Relaxed structures from a DFT study of a free-standing (0001) film of 2 cation layers cut from wurtzite (P63mc) GaN; 2×2 cell, with 1 × (N³⁻ added on the positive face and N³⁻ taken off on the negative face) per 35 Å² cell, faces named by its polarization as cut

They can include metastable forms, forms that only their symmetry keeps from distorting, and reference structures, such as a clean host or a free molecule. Many lattices were held, and may come from another functional. Learned potentials proposed many of the starting structures, and made any amorphous part.

A film (8 Ga and 8 N atoms), relaxed in r2SCAN+rVV10:
16
Lattice="6.3693 0 0 3.1847 5.516 0 0 0 18.2" pbc="T T F"
N 6.405 1.85 7.012
N 7.97 4.561 7.012
Ga 6.367 3.679 7.198
Ga 4.869 0.867 7.359
Ga 1.639 1.055 7.648
Ga 3.091 3.571 7.648
N 4.777 4.598 7.621
N 4.79 0.913 9.375
Ga 4.837 4.563 9.69
N 1.61 0.969 9.807
N 3.151 3.639 9.807
N 6.372 3.677 10.249
Ga 3.257 1.798 10.273
Ga 6.333 1.828 10.257
Ga 7.953 4.635 10.257
N 4.798 0.908 11.188
